Relaxed structures from a DFT study of these cases:
- the reaction Zn(NMe3)* + NMe3(g) → Zn(NMe3)2* at a top Zn atom (originally bonded to 4 F and 1 O) on fluorinated wurtzite ZnO(10-10), with 11.9 F per nm²
- the reaction Zn(NMe3)2* + 2 F* → Zn vacancy + ZnF2(NMe3)2(g) at a top Zn atom (originally bonded to 4 F and 1 O) on fluorinated wurtzite ZnO(10-10), with 11.9 F per nm²
- the reaction Zn* + 2 F* → Zn vacancy + ZnF2(g) at a top Zn atom (originally bonded to 4 F and 1 O) on fluorinated wurtzite ZnO(10-10), with 11.9 F per nm²
- the reaction Zn* + 2 F* + 2 NMe3(g) → Zn vacancy + ZnF2(NMe3)2(g) at a top Zn atom (originally bonded to 4 F and 1 O) on fluorinated wurtzite ZnO(10-10), with 11.9 F per nm²
- a top Zn atom (originally bonded to 4 F and 1 O) carrying 1 NMe3 on fluorinated wurtzite ZnO(10-10), with 11.9 F per nm²
- a top Zn atom (originally bonded to 4 F and 1 O) carrying 2 NMe3 on fluorinated wurtzite ZnO(10-10), with 11.9 F per nm²

They can include metastable forms and reference structures, such as a clean host or a free molecule. Learned potentials proposed many of the starting structures, and made any amorphous part.

A slab (C6F32H18N2O48Zn64), relaxed in r2SCAN+rVV10 with the first 72 atoms held:
170
Lattice="12.232 0 0 -5.4269 10.9622 0 0 0 32.5" pbc="T T F"
F 7.604 2.604 6
F 3.189 5.344 6
F -1.225 8.085 6
F 6.592 10.825 6
F 5.708 0.108 6.566
F 1.293 2.848 6.566
F 9.11 5.589 6.566
F 4.696 8.329 6.566
Zn 0.763 1.065 7.164
Zn 8.58 3.806 7.164
Zn 4.166 6.546 7.164
Zn -0.249 9.287 7.164
Zn 6.806 1.475 7.353
Zn 2.391 4.216 7.353
Zn -2.023 6.957 7.353
Zn 5.794 9.697 7.353
O 2.419 0.333 7.753
O 10.237 3.073 7.753
O 5.822 5.814 7.753
O 1.407 8.554 7.753
F 8.484 0.379 7.923
F 4.069 3.119 7.923
F -0.345 5.86 7.923
F 7.472 8.6 7.923
O 11.643 0.29 8.563
Zn 10.093 1.431 8.645
O 7.228 3.031 8.563
Zn 5.678 4.171 8.645
O 2.813 5.771 8.563
Zn 1.264 6.912 8.645
O -1.601 8.512 8.563
Zn -3.151 9.652 8.645
Zn 3.641 1.34 8.679
Zn -0.774 4.081 8.679
Zn 7.043 6.822 8.679
Zn 2.629 9.562 8.679
F 5.519 0.695 8.988
F 1.105 3.436 8.988
F 8.922 6.176 8.988
F 4.507 8.917 8.988
Zn 12.2 0.006 10.413
Zn 7.785 2.747 10.413
Zn 3.371 5.487 10.413
Zn -1.044 8.228 10.413
O 9.46 1.704 10.505
O 5.045 4.444 10.505
O 0.63 7.185 10.505
O -3.784 9.925 10.505
O 3.331 1.725 10.573
O -1.083 4.466 10.573
O 6.734 7.206 10.573
O 2.319 9.947 10.573
Zn 6.114 0.017 10.766
Zn 1.699 2.757 10.766
Zn -2.716 5.498 10.766
Zn 5.102 8.238 10.766
Zn 9.171 0.023 11.44
Zn 10.832 2.724 11.447
Zn 4.756 2.763 11.44
Zn 0.342 5.504 11.44
Zn 6.417 5.465 11.447
Zn -4.073 8.244 11.44
Zn 2.002 8.205 11.447
Zn -2.412 10.946 11.447
O 0.27 1.677 11.48
O 6.446 1.766 11.519
O 8.087 4.417 11.48
O 2.031 4.507 11.519
O -2.384 7.247 11.519
O 3.673 7.158 11.48
O -0.742 9.898 11.48
O 5.433 9.988 11.519
O 2.463 0.304 13.325
O 8.656 0.376 13.305
O 10.307 3.032 13.325
O 4.24 3.121 13.311
Zn 8.634 4.067 13.344
O 5.895 5.794 13.334
O -0.164 5.85 13.345
Zn 4.203 6.817 13.347
O 1.476 8.532 13.309
O 7.635 8.606 13.309
Zn -0.211 9.541 13.348
Zn 0.788 1.348 13.353
Zn 6.984 1.399 13.377
Zn 2.566 4.154 13.376
Zn -1.831 6.897 13.379
Zn 5.96 9.636 13.38
Zn 3.918 1.359 14.033
Zn -0.52 4.115 14.121
Zn 7.344 6.85 14.056
Zn 2.875 9.605 14.084
O 5.555 0.33 14.219
O 1.145 3.093 14.242
O 8.98 5.811 14.236
O 4.524 8.568 14.234
O 11.655 0.352 14.326
O 7.28 3.07 14.326
O 2.861 5.81 14.346
O -1.585 8.57 14.331
Zn 9.968 1.383 14.403
Zn 5.606 4.106 14.367
Zn 1.187 6.868 14.42
Zn -3.255 9.602 14.394
F 6.74 7.504 15.847
F 3.304 1.829 15.855
F -1.279 4.318 15.938
F 2.295 10.326 15.857
Zn 1.452 2.738 16.126
Zn 9.296 5.408 16.126
Zn 4.839 8.171 16.108
Zn 0.391 10.931 16.128
Zn 0.045 0.107 16.175
O 9.387 1.643 16.249
Zn 7.838 2.81 16.206
O 5.106 4.397 16.21
Zn 3.517 5.529 16.177
O 0.761 7.428 16.177
Zn -0.891 8.316 16.181
O -3.837 9.913 16.234
F -2.552 7.233 16.849
F 6.215 1.763 16.897
F 5.285 9.95 16.882
O 0.218 1.745 17.078
F 2.422 4.117 17.079
O 8.07 4.441 17.125
O -0.847 9.971 17.102
O 3.776 7.107 17.163
Zn 4.49 2.903 17.404
Zn 8.007 8.346 17.402
Zn 9.031 0.078 17.462
Zn 10.736 2.503 17.5
Zn 2.034 7.821 17.546
Zn 6.377 5.195 17.59
Zn -2.511 10.754 17.561
F 3.453 1.529 18.335
F 7.005 6.945 18.289
F 2.595 9.604 18.268
F -1.077 4.091 18.586
F 9.868 1.229 18.788
F 5.336 4.033 18.793
F -3.487 9.526 18.793
H -1.188 7.884 18.852
H -2.782 6.028 18.972
F 1.281 6.614 18.959
H 1.116 2.498 19.094
H 2.799 4.28 19.22
Zn 0.06 5.281 19.582
C -1.128 7.887 19.938
C -2.708 6.064 20.055
C 0.958 2.588 20.166
H -0.138 8.231 20.23
C 2.667 4.294 20.296
H -1.901 8.559 20.319
H -0.082 2.345 20.387
H 9.342 5.061 20.439
N -1.352 6.514 20.449
H 8.773 6.76 20.441
N 1.255 3.969 20.616
H 1.622 1.884 20.679
H 2.906 5.291 20.66
H 3.334 3.555 20.751
C -1.275 6.554 21.92
C 1.073 4.037 22.075
H -0.285 6.889 22.228
H 0.05 3.765 22.334
H -1.472 5.564 22.329
H -2.022 7.252 22.313
H 1.286 5.045 22.43
H 1.758 3.338 22.569

A slab (C6F32H18N2O48Zn64), relaxed in r2SCAN+rVV10 with the first 72 atoms held:
170
Lattice="12.232 0 0 -5.4269 10.9622 0 0 0 32.5" pbc="T T F"
F 7.604 2.604 6
F 3.189 5.344 6
F -1.225 8.085 6
F 6.592 10.825 6
F 5.708 0.108 6.566
F 1.293 2.848 6.566
F 9.11 5.589 6.566
F 4.696 8.329 6.566
Zn 0.763 1.065 7.164
Zn 8.58 3.806 7.164
Zn 4.166 6.546 7.164
Zn -0.249 9.287 7.164
Zn 6.806 1.475 7.353
Zn 2.391 4.216 7.353
Zn -2.023 6.957 7.353
Zn 5.794 9.697 7.353
O 2.419 0.333 7.753
O 10.237 3.073 7.753
O 5.822 5.814 7.753
O 1.407 8.554 7.753
F 8.484 0.379 7.923
F 4.069 3.119 7.923
F -0.345 5.86 7.923
F 7.472 8.6 7.923
O 11.643 0.29 8.563
Zn 10.093 1.431 8.645
O 7.228 3.031 8.563
Zn 5.678 4.171 8.645
O 2.813 5.771 8.563
Zn 1.264 6.912 8.645
O -1.601 8.512 8.563
Zn -3.151 9.652 8.645
Zn 3.641 1.34 8.679
Zn -0.774 4.081 8.679
Zn 7.043 6.822 8.679
Zn 2.629 9.562 8.679
F 5.519 0.695 8.988
F 1.105 3.436 8.988
F 8.922 6.176 8.988
F 4.507 8.917 8.988
Zn 12.2 0.006 10.413
Zn 7.785 2.747 10.413
Zn 3.371 5.487 10.413
Zn -1.044 8.228 10.413
O 9.46 1.704 10.505
O 5.045 4.444 10.505
O 0.63 7.185 10.505
O -3.784 9.925 10.505
O 3.331 1.725 10.573
O -1.083 4.466 10.573
O 6.734 7.206 10.573
O 2.319 9.947 10.573
Zn 6.114 0.017 10.766
Zn 1.699 2.757 10.766
Zn -2.716 5.498 10.766
Zn 5.102 8.238 10.766
Zn 9.171 0.023 11.44
Zn 10.832 2.724 11.447
Zn 4.756 2.763 11.44
Zn 0.342 5.504 11.44
Zn 6.417 5.465 11.447
Zn -4.073 8.244 11.44
Zn 2.002 8.205 11.447
Zn -2.412 10.946 11.447
O 0.27 1.677 11.48
O 6.446 1.766 11.519
O 8.087 4.417 11.48
O 2.031 4.507 11.519
O -2.384 7.247 11.519
O 3.673 7.158 11.48
O -0.742 9.898 11.48
O 5.433 9.988 11.519
O 2.461 0.304 13.322
O 8.656 0.376 13.304
O 10.307 3.03 13.325
O 4.239 3.12 13.31
Zn 8.636 4.067 13.344
O 5.896 5.796 13.331
O -0.164 5.85 13.346
Zn 4.205 6.82 13.347
O 1.475 8.529 13.311
O 7.635 8.609 13.307
Zn -0.211 9.541 13.348
Zn 0.787 1.351 13.355
Zn 6.983 1.398 13.376
Zn 2.564 4.152 13.378
Zn -1.833 6.895 13.378
Zn 5.963 9.644 13.382
Zn 3.915 1.359 14.033
Zn -0.522 4.116 14.123
Zn 7.345 6.852 14.053
Zn 2.873 9.605 14.083
O 5.553 0.33 14.217
O 1.142 3.094 14.249
O 8.978 5.81 14.238
O 4.526 8.573 14.23
O 11.656 0.358 14.335
O 7.283 3.068 14.324
O 2.865 5.811 14.342
O -1.587 8.57 14.327
Zn 9.965 1.384 14.405
Zn 5.61 4.105 14.359
Zn 1.191 6.865 14.422
Zn -3.257 9.605 14.394
F 3.285 1.812 15.85
F 6.741 7.515 15.842
F -1.29 4.312 15.939
F 2.292 10.321 15.857
Zn 1.444 2.743 16.138
Zn 9.283 5.405 16.13
Zn 4.841 8.183 16.105
Zn 0.389 10.934 16.128
Zn 0.044 0.124 16.19
Zn 7.828 2.811 16.207
O 5.117 4.395 16.201
Zn 3.532 5.532 16.171
O 0.759 7.401 16.188
Zn -0.886 8.302 16.168
O -3.844 9.919 16.231
O 9.377 1.638 16.25
F -2.556 7.232 16.839
F 6.209 1.765 16.894
F 5.285 9.958 16.888
O 0.212 1.758 17.107
F 2.458 4.106 17.06
O 8.063 4.437 17.135
O -0.84 9.954 17.09
O 3.784 7.111 17.154
Zn 4.471 2.914 17.397
Zn 7.998 8.345 17.393
Zn 9.022 0.072 17.467
Zn 10.718 2.508 17.496
Zn -2.505 10.737 17.547
Zn 6.366 5.188 17.602
Zn 2.036 7.792 17.555
F 3.497 1.491 18.319
F 6.997 6.944 18.283
F 2.589 9.589 18.267
F -1.122 4.102 18.591
F 9.855 1.232 18.792
F 5.281 4.055 18.792
H -1.138 7.969 18.79
F -3.484 9.512 18.785
H -2.801 6.162 18.975
F 1.337 6.534 18.972
H 1.268 2.685 19.11
H 2.577 3.841 19.471
Zn -0.007 5.323 19.575
C 1.837 3.169 19.903
C -1.053 7.991 19.874
C -2.717 6.24 20.055
H -0.04 8.286 20.139
H -1.781 8.711 20.255
N -1.338 6.642 20.419
H -3.435 6.982 20.417
H 2.348 2.402 20.493
H 9.294 5.262 20.482
H -0.641 2.549 20.567
N 0.922 3.948 20.77
C -0.068 3.026 21.36
H 2.405 5.31 21.372
C 1.717 4.598 21.827
C -1.23 6.709 21.886
H 0.443 2.257 21.95
H -0.747 3.578 22.011
H -0.228 7.035 22.164
H -1.432 5.73 22.32
H -1.957 7.426 22.283
H 2.293 3.846 22.379
H 1.058 5.117 22.521

A slab (C6F32H18N2O48Zn64), relaxed in r2SCAN+rVV10 with the first 72 atoms held:
170
Lattice="12.232 0 0 -5.4269 10.9622 0 0 0 32.5" pbc="T T F"
F 7.604 2.604 6
F 3.189 5.344 6
F -1.225 8.085 6
F 6.592 10.825 6
F 5.708 0.108 6.566
F 1.293 2.848 6.566
F 9.11 5.589 6.566
F 4.696 8.329 6.566
Zn 0.763 1.065 7.164
Zn 8.58 3.806 7.164
Zn 4.166 6.546 7.164
Zn -0.249 9.287 7.164
Zn 6.806 1.475 7.353
Zn 2.391 4.216 7.353
Zn -2.023 6.957 7.353
Zn 5.794 9.697 7.353
O 2.419 0.333 7.753
O 10.237 3.073 7.753
O 5.822 5.814 7.753
O 1.407 8.554 7.753
F 8.484 0.379 7.923
F 4.069 3.119 7.923
F -0.345 5.86 7.923
F 7.472 8.6 7.923
O 11.643 0.29 8.563
Zn 10.093 1.431 8.645
O 7.228 3.031 8.563
Zn 5.678 4.171 8.645
O 2.813 5.771 8.563
Zn 1.264 6.912 8.645
O -1.601 8.512 8.563
Zn -3.151 9.652 8.645
Zn 3.641 1.34 8.679
Zn -0.774 4.081 8.679
Zn 7.043 6.822 8.679
Zn 2.629 9.562 8.679
F 5.519 0.695 8.988
F 1.105 3.436 8.988
F 8.922 6.176 8.988
F 4.507 8.917 8.988
Zn 12.2 0.006 10.413
Zn 7.785 2.747 10.413
Zn 3.371 5.487 10.413
Zn -1.044 8.228 10.413
O 9.46 1.704 10.505
O 5.045 4.444 10.505
O 0.63 7.185 10.505
O -3.784 9.925 10.505
O 3.331 1.725 10.573
O -1.083 4.466 10.573
O 6.734 7.206 10.573
O 2.319 9.947 10.573
Zn 6.114 0.017 10.766
Zn 1.699 2.757 10.766
Zn -2.716 5.498 10.766
Zn 5.102 8.238 10.766
Zn 9.171 0.023 11.44
Zn 10.832 2.724 11.447
Zn 4.756 2.763 11.44
Zn 0.342 5.504 11.44
Zn 6.417 5.465 11.447
Zn -4.073 8.244 11.44
Zn 2.002 8.205 11.447
Zn -2.412 10.946 11.447
O 0.27 1.677 11.48
O 6.446 1.766 11.519
O 8.087 4.417 11.48
O 2.031 4.507 11.519
O -2.384 7.247 11.519
O 3.673 7.158 11.48
O -0.742 9.898 11.48
O 5.433 9.988 11.519
O 2.466 0.305 13.326
O 8.654 0.378 13.303
O 10.304 3.03 13.324
O 4.243 3.124 13.311
Zn 8.631 4.064 13.341
O 5.895 5.795 13.335
O -0.164 5.852 13.345
Zn 4.204 6.819 13.347
O 1.477 8.531 13.309
O 7.635 8.606 13.311
Zn -0.209 9.541 13.347
Zn 0.789 1.345 13.351
Zn 6.983 1.403 13.377
Zn 2.566 4.154 13.377
Zn -1.832 6.9 13.38
Zn 5.958 9.631 13.383
Zn 3.919 1.362 14.035
Zn -0.52 4.115 14.115
Zn 7.341 6.853 14.063
Zn 2.874 9.605 14.081
O 5.556 0.331 14.217
O 1.142 3.09 14.236
O 8.975 5.808 14.225
O 4.521 8.567 14.244
O 11.655 0.349 14.324
O 7.278 3.072 14.332
O 2.863 5.812 14.345
O -1.58 8.573 14.328
Zn 9.97 1.38 14.397
Zn 5.603 4.11 14.373
Zn 1.187 6.868 14.423
Zn -3.25 9.6 14.394
F 3.317 1.874 15.851
F -1.277 4.312 15.934
F 6.71 7.503 15.852
F 2.303 10.322 15.856
Zn 1.445 2.742 16.123
Zn 9.298 5.402 16.112
Zn 4.806 8.171 16.126
Zn 0.401 10.918 16.121
Zn 0.04 0.106 16.173
O 9.4 1.634 16.248
Zn 7.856 2.806 16.202
O 5.101 4.409 16.221
Zn 3.506 5.538 16.182
O 0.757 7.42 16.18
Zn -0.896 8.307 16.189
O -3.837 9.921 16.231
F -2.588 7.254 16.757
F 6.234 1.754 16.89
F 5.283 9.947 16.894
O 0.233 1.734 17.091
F 2.346 4.174 17.053
O 8.092 4.432 17.131
O -0.842 9.97 17.095
O 3.738 7.113 17.186
Zn 4.531 2.887 17.394
Zn 7.998 8.351 17.386
Zn 9.03 0.081 17.471
Zn 10.748 2.49 17.498
Zn 6.399 5.191 17.588
Zn 1.994 7.829 17.577
Zn -2.503 10.747 17.565
F 3.47 1.532 18.322
F 7.029 6.936 18.29
F 2.588 9.616 18.274
F -1.041 4.07 18.582
F 9.852 1.249 18.797
F 5.39 4.001 18.791
F -3.458 9.504 18.784
H -2.548 6.242 18.919
F 1.092 6.761 19.037
H 1.173 2.458 19.137
H 2.852 4.244 19.101
H -1.472 7.632 19.241
Zn 0.113 5.221 19.603
C -2.149 6.903 19.686
C 1.087 2.583 20.214
C 2.783 4.313 20.181
H -2.977 7.436 20.164
H 9.547 4.432 20.407
H 0.066 2.343 20.513
H 3.021 5.333 20.479
H 3.491 3.613 20.633
N 1.398 3.983 20.592
H 1.79 1.903 20.706
N -1.417 6.085 20.678
C -2.345 5.073 21.219
H -0.21 7.675 21.325
H 9.024 5.563 21.682
C -0.924 6.968 21.747
H -1.837 4.464 21.967
C 1.3 4.121 22.055
H -1.757 7.522 22.195
H 1.545 5.142 22.345
H 0.292 3.874 22.387
H 2.006 3.438 22.542
H -0.438 6.377 22.522

A slab (C6F32H18N2O48Zn64), relaxed in r2SCAN+rVV10 with the first 72 atoms held:
170
Lattice="12.232 0 0 -5.4269 10.9622 0 0 0 32.5" pbc="T T F"
F 7.604 2.604 6
F 3.189 5.344 6
F -1.225 8.085 6
F 6.592 10.825 6
F 5.708 0.108 6.566
F 1.293 2.848 6.566
F 9.11 5.589 6.566
F 4.696 8.329 6.566
Zn 0.763 1.065 7.164
Zn 8.58 3.806 7.164
Zn 4.166 6.546 7.164
Zn -0.249 9.287 7.164
Zn 6.806 1.475 7.353
Zn 2.391 4.216 7.353
Zn -2.023 6.957 7.353
Zn 5.794 9.697 7.353
O 2.419 0.333 7.753
O 10.237 3.073 7.753
O 5.822 5.814 7.753
O 1.407 8.554 7.753
F 8.484 0.379 7.923
F 4.069 3.119 7.923
F -0.345 5.86 7.923
F 7.472 8.6 7.923
O 11.643 0.29 8.563
Zn 10.093 1.431 8.645
O 7.228 3.031 8.563
Zn 5.678 4.171 8.645
O 2.813 5.771 8.563
Zn 1.264 6.912 8.645
O -1.601 8.512 8.563
Zn -3.151 9.652 8.645
Zn 3.641 1.34 8.679
Zn -0.774 4.081 8.679
Zn 7.043 6.822 8.679
Zn 2.629 9.562 8.679
F 5.519 0.695 8.988
F 1.105 3.436 8.988
F 8.922 6.176 8.988
F 4.507 8.917 8.988
Zn 12.2 0.006 10.413
Zn 7.785 2.747 10.413
Zn 3.371 5.487 10.413
Zn -1.044 8.228 10.413
O 9.46 1.704 10.505
O 5.045 4.444 10.505
O 0.63 7.185 10.505
O -3.784 9.925 10.505
O 3.331 1.725 10.573
O -1.083 4.466 10.573
O 6.734 7.206 10.573
O 2.319 9.947 10.573
Zn 6.114 0.017 10.766
Zn 1.699 2.757 10.766
Zn -2.716 5.498 10.766
Zn 5.102 8.238 10.766
Zn 9.171 0.023 11.44
Zn 10.832 2.724 11.447
Zn 4.756 2.763 11.44
Zn 0.342 5.504 11.44
Zn 6.417 5.465 11.447
Zn -4.073 8.244 11.44
Zn 2.002 8.205 11.447
Zn -2.412 10.946 11.447
O 0.27 1.677 11.48
O 6.446 1.766 11.519
O 8.087 4.417 11.48
O 2.031 4.507 11.519
O -2.384 7.247 11.519
O 3.673 7.158 11.48
O -0.742 9.898 11.48
O 5.433 9.988 11.519
O 2.468 0.291 13.337
O 8.663 0.386 13.308
Zn 0.797 1.324 13.349
O 10.299 3.032 13.325
O 4.243 3.126 13.311
Zn 8.63 4.073 13.343
O -0.192 5.841 13.337
O 5.89 5.793 13.337
Zn 4.214 6.826 13.344
O 1.488 8.58 13.286
O 7.641 8.609 13.32
Zn 6.986 1.403 13.373
Zn 2.566 4.142 13.376
Zn -1.858 6.94 13.412
Zn -0.257 9.526 13.371
Zn 5.967 9.626 13.385
Zn 3.919 1.355 14.024
Zn -0.519 4.099 14.111
Zn 7.338 6.858 14.062
Zn 2.885 9.624 14.098
O 5.561 0.334 14.207
O 1.143 3.081 14.231
O 8.964 5.806 14.247
Zn 1.183 6.887 14.22
O 11.654 0.345 14.329
O 7.28 3.071 14.331
O 2.833 5.832 14.328
O 4.518 8.564 14.259
Zn 9.978 1.385 14.404
Zn 5.61 4.103 14.368
O -1.554 8.556 14.35
Zn -3.182 9.556 14.431
F 3.319 1.889 15.84
F -1.221 4.373 15.937
F 6.689 7.494 15.855
F 2.32 10.32 15.887
F 0.931 7.726 15.966
Zn 1.433 2.725 16.121
Zn 9.319 5.393 16.121
Zn 3.497 5.533 16.146
Zn 4.786 8.178 16.146
Zn 0.377 10.834 16.07
Zn 0.045 0.09 16.171
Zn 7.848 2.783 16.201
O 5.08 4.409 16.211
O 9.42 1.65 16.256
O -3.842 9.897 16.261
F 6.211 1.723 16.843
F -2.484 7.181 16.912
F 5.282 9.939 16.907
F 2.295 4.211 17.005
O 0.237 1.714 17.099
O 8.085 4.421 17.117
O 3.677 7.11 17.177
Zn -0.687 8.098 17.25
O -0.805 9.951 17.154
Zn 4.531 2.849 17.375
Zn 8.028 8.297 17.372
Zn 9.043 0.101 17.474
Zn 10.771 2.494 17.532
Zn 6.388 5.163 17.569
Zn -2.496 10.71 17.556
Zn 2.052 7.778 17.854
F 3.452 1.499 18.297
F 6.976 6.926 18.269
F 2.671 9.617 18.332
O 0.389 7.17 18.528
F -1.028 4.081 18.582
F 9.837 1.271 18.814
F 5.362 3.977 18.774
H 2.786 5.226 18.843
F -3.296 9.339 18.777
H 1.518 3.135 19.036
H 9.181 5.548 19.085
Zn -0.116 5.601 19.435
H -2.632 7.253 19.445
C 2.744 5.34 19.921
C -2.874 6.281 19.871
C 1.505 3.275 20.113
H 2.755 6.399 20.183
N 1.501 4.722 20.432
H 3.623 4.85 20.351
H 0.601 2.813 20.51
H 2.391 2.795 20.542
H 8.446 6.388 20.469
H 9.901 3.814 20.576
N -1.755 5.83 20.725
H -1.188 7.778 21.268
C -2.152 4.556 21.352
C -1.511 6.856 21.752
H 9.165 4.698 21.939
C 1.493 4.893 21.894
H -1.365 4.198 22.014
H 1.493 5.955 22.139
H 0.616 4.417 22.325
H 2.388 4.433 22.328
H -2.43 7.056 22.318
H -0.74 6.518 22.442

A slab (C6F32H18N2O48Zn64), relaxed in r2SCAN+rVV10 with the first 72 atoms held:
170
Lattice="12.232 0 0 -5.4269 10.9622 0 0 0 32.5" pbc="T T F"
F 7.604 2.604 6
F 3.189 5.344 6
F -1.225 8.085 6
F 6.592 10.825 6
F 5.708 0.108 6.566
F 1.293 2.848 6.566
F 9.11 5.589 6.566
F 4.696 8.329 6.566
Zn 0.763 1.065 7.164
Zn 8.58 3.806 7.164
Zn 4.166 6.546 7.164
Zn -0.249 9.287 7.164
Zn 6.806 1.475 7.353
Zn 2.391 4.216 7.353
Zn -2.023 6.957 7.353
Zn 5.794 9.697 7.353
O 2.419 0.333 7.753
O 10.237 3.073 7.753
O 5.822 5.814 7.753
O 1.407 8.554 7.753
F 8.484 0.379 7.923
F 4.069 3.119 7.923
F -0.345 5.86 7.923
F 7.472 8.6 7.923
O 11.643 0.29 8.563
Zn 10.093 1.431 8.645
O 7.228 3.031 8.563
Zn 5.678 4.171 8.645
O 2.813 5.771 8.563
Zn 1.264 6.912 8.645
O -1.601 8.512 8.563
Zn -3.151 9.652 8.645
Zn 3.641 1.34 8.679
Zn -0.774 4.081 8.679
Zn 7.043 6.822 8.679
Zn 2.629 9.562 8.679
F 5.519 0.695 8.988
F 1.105 3.436 8.988
F 8.922 6.176 8.988
F 4.507 8.917 8.988
Zn 12.2 0.006 10.413
Zn 7.785 2.747 10.413
Zn 3.371 5.487 10.413
Zn -1.044 8.228 10.413
O 9.46 1.704 10.505
O 5.045 4.444 10.505
O 0.63 7.185 10.505
O -3.784 9.925 10.505
O 3.331 1.725 10.573
O -1.083 4.466 10.573
O 6.734 7.206 10.573
O 2.319 9.947 10.573
Zn 6.114 0.017 10.766
Zn 1.699 2.757 10.766
Zn -2.716 5.498 10.766
Zn 5.102 8.238 10.766
Zn 9.171 0.023 11.44
Zn 10.832 2.724 11.447
Zn 4.756 2.763 11.44
Zn 0.342 5.504 11.44
Zn 6.417 5.465 11.447
Zn -4.073 8.244 11.44
Zn 2.002 8.205 11.447
Zn -2.412 10.946 11.447
O 0.27 1.677 11.48
O 6.446 1.766 11.519
O 8.087 4.417 11.48
O 2.031 4.507 11.519
O -2.384 7.247 11.519
O 3.673 7.158 11.48
O -0.742 9.898 11.48
O 5.433 9.988 11.519
O 2.5 0.307 13.321
O 8.6 0.308 13.308
Zn 0.819 1.351 13.335
O 4.263 3.088 13.335
O 10.355 3.079 13.339
Zn 8.645 4.04 13.333
O -0.21 5.843 13.319
O 5.886 5.806 13.317
Zn 4.211 6.87 13.348
O 7.623 8.636 13.296
Zn -0.145 9.54 13.328
Zn 6.958 1.387 13.398
Zn 2.587 4.131 13.372
Zn -1.841 6.892 13.359
O 1.504 8.484 13.356
Zn 5.924 9.652 13.38
Zn 7.316 6.873 13.999
Zn 3.943 1.347 14.104
O 1.185 3.041 14.188
O 8.947 5.827 14.189
O 4.536 8.588 14.249
O 5.567 0.278 14.32
O 11.674 0.366 14.304
Zn 9.961 1.367 14.266
O 7.253 3.089 14.314
Zn -0.46 4.144 14.261
O 2.933 5.8 14.323
O -1.605 8.602 14.275
Zn -3.292 9.636 14.343
Zn 2.817 9.61 14.339
Zn 5.584 4.145 14.384
Zn 1.216 6.73 14.353
F 0.801 5.051 15.815
F 6.836 7.56 15.822
F 3.215 1.668 15.918
F -1.582 4.165 16.047
Zn 0.124 0.249 16.128
O 9.288 1.621 16.066
Zn 9.087 5.428 16.052
F 0.719 7.656 16.056
Zn 4.941 8.222 16.114
Zn -1.051 8.442 16.081
Zn 7.767 2.824 16.208
Zn 1.39 3.12 16.159
O 5.1 4.501 16.22
Zn 3.428 5.572 16.22
O 2.367 10.018 16.205
Zn 0.63 10.828 16.206
O -3.772 9.992 16.26
F -2.57 7.26 16.712
F 6.131 1.775 16.879
F 5.482 9.994 16.868
O 0.238 1.907 17.016
O 3.724 7.216 17.085
Zn 10.684 2.468 17.19
O 8.007 4.448 17.167
O -0.765 9.913 17.248
Zn 3.002 0.014 17.31
F 2.693 4.022 17.318
Zn 9.095 0.155 17.361
Zn 8.059 8.423 17.386
Zn 4.484 3.011 17.469
Zn 2.39 8.49 17.518
Zn 6.341 5.271 17.614
H -0.932 6.013 17.718
F 6.983 7.079 18.255
F 3.549 1.515 18.386
F 9.753 1.622 18.634
C -0.554 5.883 18.728
H 0.519 6.044 18.716
F -2.916 9.293 18.735
F 3.308 9.84 18.72
F 5.399 4.076 18.843
H -3.094 6.435 18.826
F 1.038 8.26 18.836
H 5.439 0.783 19.053
H -0.769 4.858 19.061
Zn -0.82 8.894 19.054
H 1.47 10.802 19.498
N -1.198 6.843 19.658
C -2.624 6.488 19.8
C 5.993 0.326 19.864
H 3.393 0.468 20.344
H -2.718 5.503 20.273
H -3.138 7.236 20.402
N -0.284 10.271 20.534
H 6.271 1.104 20.584
H 0.486 6.946 20.922
C -0.56 6.655 20.976
C -1.473 10.92 21.123
H 1.376 9.152 21.178
H -0.629 5.601 21.273
C 0.536 9.69 21.615
H -2.105 10.165 21.592
H -1.083 7.255 21.72
H 4.263 0.691 21.877
H -0.064 9.021 22.227
H 0.919 10.495 22.252
